Relaxed structures: Fm-3m PbTe(110) on I-42d CuGaSe2(110)

3 cells of PbTe(110) on 2 of CuGaSe2(110), with [1-1-2] along [1-10]; the film is strained by −0.7% and −2.1% in the plane and +1.3% along its normal. The learned potential PET-MAD placed the film on the substrate, for up to three pairs of terminations. DFT then relaxed up to 6 Å on each side of the interface, with the rest of the substrate held and the rest of the film rigid, and the same atoms of each slab alone.

The interface (24 Cu, 24 Ga, 30 Pb, 48 Se and 30 Te atoms), relaxed in r2SCAN+rVV10:
156
Lattice="4.6083 6.4309 0 -8.9742 6.4309 0 0 0 60.48" pbc="T T F"
Se -3.401 2.473 7.304
Se -5.584 8.904 7.304
Se -7.938 5.701 7.646
Se -1.146 5.7 7.646
Cu -1.494 3.41 8.25
Ga -5.898 6.819 8.225
Ga 0.893 6.819 8.225
Cu -3.676 9.841 8.25
Cu -6.474 9.459 9.446
Cu 0.317 9.459 9.446
Ga -2.25 6.434 9.644
Ga 4.541 6.435 9.644
Se 0.098 2.423 9.659
Se -4.485 5.522 9.654
Se 2.306 5.522 9.654
Se -2.085 8.853 9.659
Ga -1.067 3.226 11.614
Se -7.863 5.647 11.634
Se -1.071 5.647 11.634
Cu -5.586 6.423 11.6
Cu 1.205 6.423 11.6
Se -5.537 8.832 11.59
Se 1.254 8.832 11.59
Ga -3.25 9.657 11.614
Cu 0 0 13.593
Se 0.021 2.399 13.608
Ga -4.487 3.215 13.593
Ga 2.304 3.215 13.593
Se -4.448 5.639 13.578
Se 2.343 5.639 13.578
Cu -2.183 6.431 13.593
Se -2.161 8.83 13.608
Se -3.356 2.424 15.586
Cu -1.091 3.215 15.571
Se -1.07 5.615 15.556
Ga -5.579 6.431 15.571
Ga 1.213 6.431 15.571
Se -5.539 8.855 15.586
Cu -3.274 9.646 15.571
Se -3.253 12.045 15.556
Ga 0 0 17.549
Se 0.039 2.424 17.533
Cu -4.487 3.215 17.549
Cu 2.304 3.215 17.549
Ga -2.183 6.431 17.549
Se -2.144 8.855 17.533
Se -4.466 5.615 17.564
Se 2.326 5.615 17.564
Ga -1.091 3.215 19.527
Se -7.843 5.639 19.542
Se -1.052 5.639 19.542
Cu -5.579 6.431 19.527
Cu 1.213 6.431 19.527
Se -5.557 8.83 19.511
Se 1.234 8.83 19.511
Ga -3.274 9.646 19.527
Cu 0 0 21.504
Se 0.021 2.399 21.52
Ga -4.487 3.215 21.504
Ga 2.304 3.215 21.504
Se -4.448 5.639 21.489
Se 2.343 5.639 21.489
Cu -2.183 6.431 21.504
Se -2.161 8.83 21.52
Se -3.356 2.424 23.498
Cu -1.091 3.215 23.482
Se -1.07 5.615 23.467
Ga -5.579 6.431 23.482
Ga 1.213 6.431 23.482
Se -5.539 8.855 23.498
Cu -3.274 9.646 23.482
Se -3.253 12.045 23.467
Se 0.036 2.422 25.385
Cu 2.281 3.231 25.448
Se -2.117 8.86 25.408
Cu -4.447 3.195 25.524
Se -4.455 5.606 25.487
Se 2.338 5.624 25.491
Ga -8.962 6.439 25.451
Ga -2.171 6.442 25.457
Ga -1.071 3.212 27.388
Se -0.948 5.644 27.413
Cu -5.572 6.467 27.439
Se -5.597 8.857 27.415
Ga -3.311 9.613 27.372
Se -3.238 12.052 27.446
Cu 1.378 6.436 27.542
Se 1.242 8.827 27.529
Cu 4.071 6.517 28.879
Cu -2.468 6.604 28.902
Se 0.045 2.352 29.302
Se -4.516 5.657 29.438
Se -2.312 8.889 29.407
Ga -0.039 9.707 29.445
Ga -6.633 9.624 29.488
Se 2.08 5.602 29.689
Te -5.287 9.031 31.729
Pb -0.321 5.822 31.94
Pb 4.107 5.969 32.066
Te -0.052 9.055 32.099
Pb -4.946 5.906 32.304
Te -0.505 2.659 32.479
Te 1.836 5.87 34.189
Pb 1.843 2.661 34.303
Te -2.546 5.924 34.359
Pb -2.64 2.705 34.489
Te -7.266 5.836 34.499
Pb -2.508 9.114 34.502
Te -0.437 2.655 36.785
Pb -4.924 5.87 36.785
Pb -0.396 5.87 36.785
Pb 4.131 5.871 36.785
Te -4.883 9.086 36.785
Te -0.356 9.086 36.785
Pb -2.7 2.655 39.116
Pb 1.827 2.655 39.116
Te -7.187 5.871 39.116
Te -2.66 5.87 39.116
Te 1.868 5.87 39.116
Pb -2.619 9.086 39.116
Te -0.437 2.655 41.447
Pb -4.924 5.87 41.447
Pb -0.396 5.87 41.447
Pb 4.131 5.871 41.447
Te -4.883 9.086 41.447
Te -0.356 9.086 41.447
Pb -2.7 2.655 43.778
Pb 1.827 2.655 43.778
Te -7.187 5.871 43.778
Te -2.66 5.87 43.778
Te 1.868 5.87 43.778
Pb -2.619 9.086 43.778
Te -0.437 2.655 46.109
Pb -4.924 5.87 46.109
Pb -0.396 5.87 46.109
Pb 4.131 5.871 46.109
Te -4.883 9.086 46.109
Te -0.356 9.086 46.109
Pb -2.7 2.655 48.44
Pb 1.827 2.655 48.44
Te -7.187 5.871 48.44
Te -2.66 5.87 48.44
Te 1.868 5.87 48.44
Pb -2.619 9.086 48.44
Te -0.438 2.642 50.883
Te -4.885 9.073 50.883
Te -0.357 9.073 50.883
Pb -4.927 5.863 51.011
Pb -0.4 5.863 51.011
Pb 4.128 5.863 51.011
Pb -2.701 2.67 52.968
Pb 1.827 2.67 52.968
Pb -2.62 9.101 52.968
Te -7.192 5.854 53.136
Te -2.665 5.854 53.136
Te 1.863 5.854 53.136

The strained slab of Fm-3m PbTe(110) alone (30 Pb and 30 Te atoms), relaxed in r2SCAN+rVV10:
60
Lattice="4.6083 6.4309 0 -8.9742 6.4309 0 0 0 34.56" pbc="T T F"
Te -0.448 2.643 6.763
Te -4.895 9.074 6.763
Te -0.367 9.075 6.763
Pb -4.926 6.023 6.972
Pb -0.399 6.023 6.972
Pb 4.128 6.023 6.972
Pb -2.711 2.671 8.896
Pb 1.816 2.671 8.896
Pb -2.631 9.102 8.896
Te -7.192 5.863 9.041
Te -2.664 5.863 9.041
Te 1.863 5.863 9.041
Te -0.443 2.675 11.452
Pb -4.931 5.89 11.452
Pb -0.403 5.89 11.452
Pb 4.124 5.89 11.452
Te -4.89 9.105 11.452
Te -0.363 9.105 11.452
Pb -2.707 2.675 13.783
Pb 1.82 2.675 13.783
Te -7.194 5.89 13.783
Te -2.667 5.89 13.783
Te 1.861 5.89 13.783
Pb -2.626 9.105 13.783
Te -0.443 2.675 16.114
Pb -4.931 5.89 16.114
Pb -0.403 5.89 16.114
Pb 4.124 5.89 16.114
Te -4.89 9.105 16.114
Te -0.363 9.105 16.114
Pb -2.707 2.675 18.445
Pb 1.82 2.675 18.445
Te -7.194 5.89 18.445
Te -2.667 5.89 18.445
Te 1.861 5.89 18.445
Pb -2.626 9.105 18.445
Te -0.443 2.675 20.776
Pb -4.931 5.89 20.776
Pb -0.403 5.89 20.776
Pb 4.124 5.89 20.776
Te -4.89 9.105 20.776
Te -0.363 9.105 20.776
Pb -2.707 2.675 23.107
Pb 1.82 2.675 23.107
Te -7.194 5.89 23.107
Te -2.667 5.89 23.107
Te 1.861 5.89 23.107
Pb -2.626 9.105 23.107
Te -0.445 2.662 25.55
Te -4.892 9.092 25.55
Te -0.364 9.092 25.55
Pb -4.934 5.882 25.678
Pb -0.407 5.882 25.678
Pb 4.121 5.882 25.678
Pb -2.708 2.69 27.636
Pb 1.82 2.69 27.636
Pb -2.627 9.121 27.636
Te -7.199 5.874 27.803
Te -2.672 5.874 27.803
Te 1.856 5.874 27.803
